Relaxed crystal structures

PtTe (P42/mmc), relaxed in r2SCAN+rVV10:
{"group": "P4_2/mmc", "cell": {"a": 3.912, "c": 6.837}, "sites": [["Pt", "2c", 0, 0.5, 0], ["Te", "2e", 0, 0, 0.25]]}

PtTe (P4/nmm), relaxed in r2SCAN+rVV10:
{"group": "P4/nmm", "origin": 1, "cell": {"a": 3.945, "c": 5.78}, "sites": [["Pt", "2a", 0, 0, 0], ["Te", "2c", 0, 0.5, 0.3191]]}

Pt4Te7 (P3m1), relaxed in r2SCAN+rVV10:
{"group": "P3m1", "cell": {"a": 7.936, "c": 5.439}, "sites": [["Pt", "1a", 0, 0, 0], ["Pt", "3d", 0.4952, 0.5048, -0.0116], ["Te", "3d", 0.1692, 0.8308, 0.251], ["Te", "1b", "1/3", "2/3", 0.7172], ["Te", "3d", 0.8298, 0.1702, 0.7524]]}
